Relaxed structures from a DFT study of the aqueous cleavage of the Si-O bond of Si(OH)2(O⁻)-OSiH3 (a cluster model of SiO2 in an alkali) by water (helped by H3PO4); 3 further explicit waters

They can include metastable forms and fragments. Learned potentials proposed many of the starting structures.

The reactants' complex (16 H, 12 O, 1 P and 2 Si atoms, charge -1, singlet), relaxed in B3LYP-D4 in a continuum of water:
31
pbc="F F F"
O 1.887 0.576 -0.7
Si 0.88 -0.302 -1.631
O 1.061 -1.913 -1.462
O -0.67 0.149 -1.305
O 1.229 0.021 -3.187
Si 1.956 1.096 -4.201
O 0.12 -2.802 0.906
O -0.921 2.535 -0.128
P -0.311 2.61 1.354
O 0.059 4.03 1.624
O 0.776 1.554 1.473
O -1.517 2.235 2.332
O 0.524 -0.807 2.681
O -2.173 -1.619 0.012
O -2.192 -0.308 2.491
H 0.788 -2.313 -0.597
H -1.285 -0.513 -0.884
H 1.571 0.741 -5.586
H 3.43 1.014 -4.055
H 1.507 2.475 -3.893
H -2.845 -2.156 -0.434
H 0.353 -2.147 1.614
H -0.881 1.633 -0.551
H 0.671 0.089 2.267
H 0.309 -3.682 1.265
H 1.509 0.97 0.141
H 1.087 -0.846 3.467
H -1.469 -2.243 0.315
H -1.798 1.268 2.334
H -1.289 -0.624 2.72
H -2.366 -0.721 1.618

The products' complex (16 H, 12 O, 1 P and 2 Si atoms, charge -1, singlet), relaxed in B3LYP-D4 in a continuum of water:
31
pbc="F F F"
O 3.041 -0.531 0.733
Si 1.906 0.526 1.212
O 2.577 1.547 2.303
O 0.608 -0.177 1.925
O -1.056 -1.543 0.383
Si -2.705 -1.552 0.514
O -1.137 2.145 -0.164
O -1.298 0.704 -2.443
P -0.044 -0.194 -2.873
O 1.246 0.731 -2.659
O -0.169 -0.49 -4.328
O 0.052 -1.382 -1.928
O -1.645 1.408 2.388
O 1.43 1.428 -0.072
O 2.405 -2.345 -1.097
H 2.954 1.178 3.115
H 0.006 -0.745 1.366
H -3.282 -2.667 -0.28
H -3.018 -1.745 1.948
H -3.303 -0.279 0.04
H 1.422 0.954 -1.705
H -1.365 3.074 -0.325
H -1.253 1.146 -1.553
H -0.812 0.888 2.428
H -1.447 1.934 0.757
H 2.807 -1.233 0.059
H -1.527 2.128 3.026
H 0.504 1.796 -0.067
H -0.645 -1.468 -0.542
H 1.531 -2.022 -1.45
H 2.218 -3.213 -0.71

An intermediate (16 H, 12 O, 1 P and 2 Si atoms, charge -1, singlet), relaxed in B3LYP-D4 in a continuum of water:
31
pbc="F F F"
O -1.363 0.181 0.47
Si -1.079 0.844 -1.068
O 0.748 0.321 -0.816
O -0.429 2.378 -1.158
O -2.702 1.354 -1.28
Si -3.965 0.937 -2.227
O 0.47 0.619 2.535
O 1.071 -1.958 2.632
P 0.733 -2.671 1.242
O 1.491 -1.959 0.129
O -0.834 -2.42 1.005
O 0.955 -4.135 1.403
O 3.829 -0.723 0.77
O -1.125 -0.203 -2.364
O 2.44 1.588 0.82
H 1.321 0.939 -0.285
H -1.105 3.056 -1.301
H -3.694 1.202 -3.665
H -4.321 -0.499 -2.077
H -5.136 1.753 -1.817
H 1.196 1.079 2.061
H -0.235 0.538 1.855
H 0.898 -0.964 2.63
H 0.973 -0.608 -0.467
H -2.281 0.31 0.754
H 4.448 -0.85 0.036
H 3.022 -1.246 0.522
H -1.053 -1.474 0.791
H -0.297 -0.648 -2.59
H 2.924 2.41 0.654
H 3.103 0.848 0.804

An intermediate (16 H, 12 O, 1 P and 2 Si atoms, charge -1, singlet), relaxed in B3LYP-D4 in a continuum of water:
31
pbc="F F F"
O -0.064 -1.302 1.09
Si -1.287 -0.19 0.666
O -2.296 -1.559 0.186
O -1.344 0.439 -0.894
O -0.15 1.107 1.177
Si -0.206 2.115 2.475
O -2.368 0.361 1.829
O 4.342 0.383 -0.197
P 2.909 0.028 -0.304
O 2.627 -0.681 -1.677
O 1.953 1.28 -0.224
O 2.468 -0.935 0.862
O 0.241 -1.153 -2.469
O 0.05 2.7 -1.775
O -1.142 -3.347 -1.518
H -3.153 -0.194 1.935
H -0.914 1.308 -1.047
H 1.073 2.873 2.472
H -1.32 3.092 2.387
H -0.305 1.38 3.761
H 0.892 2.361 -1.415
H 1.651 -0.878 -1.946
H -3.113 -1.3 -0.264
H -0.357 -0.53 -1.986
H -0.107 -2.039 -2.206
H -0.291 -2.227 0.915
H 1.109 1.196 0.37
H -0.087 3.546 -1.322
H 1.463 -1.096 0.96
H -0.669 -3.99 -0.968
H -1.605 -2.748 -0.873

An intermediate (16 H, 12 O, 1 P and 2 Si atoms, charge -1, singlet), relaxed in B3LYP-D4 in a continuum of water:
31
pbc="F F F"
O -0.083 -1.284 1.061
Si -1.342 -0.253 0.631
O -2.359 -1.579 0.196
O -1.348 0.433 -0.881
O -0.104 1.152 1.202
Si -0.253 2.191 2.513
O -2.307 0.407 1.817
O 4.387 0.387 -0.243
P 2.929 0.103 -0.36
O 2.668 -0.552 -1.787
O 1.974 1.28 -0.168
O 2.537 -1.01 0.721
O 0.23 -1.152 -2.525
O 0.157 2.559 -1.712
O -1.132 -3.368 -1.527
H -3.116 -0.086 2.013
H -0.886 1.289 -1.049
H 1.015 2.958 2.531
H -1.388 3.116 2.321
H -0.392 1.43 3.772
H 0.946 2.178 -1.255
H 1.711 -0.789 -2.019
H -3.194 -1.337 -0.229
H -0.365 -0.537 -2.036
H -0.099 -2.038 -2.246
H -0.279 -2.221 0.909
H 0.791 1.196 0.655
H 0.028 3.429 -1.306
H 1.552 -1.112 0.863
H -0.653 -4 -0.969
H -1.624 -2.791 -0.893
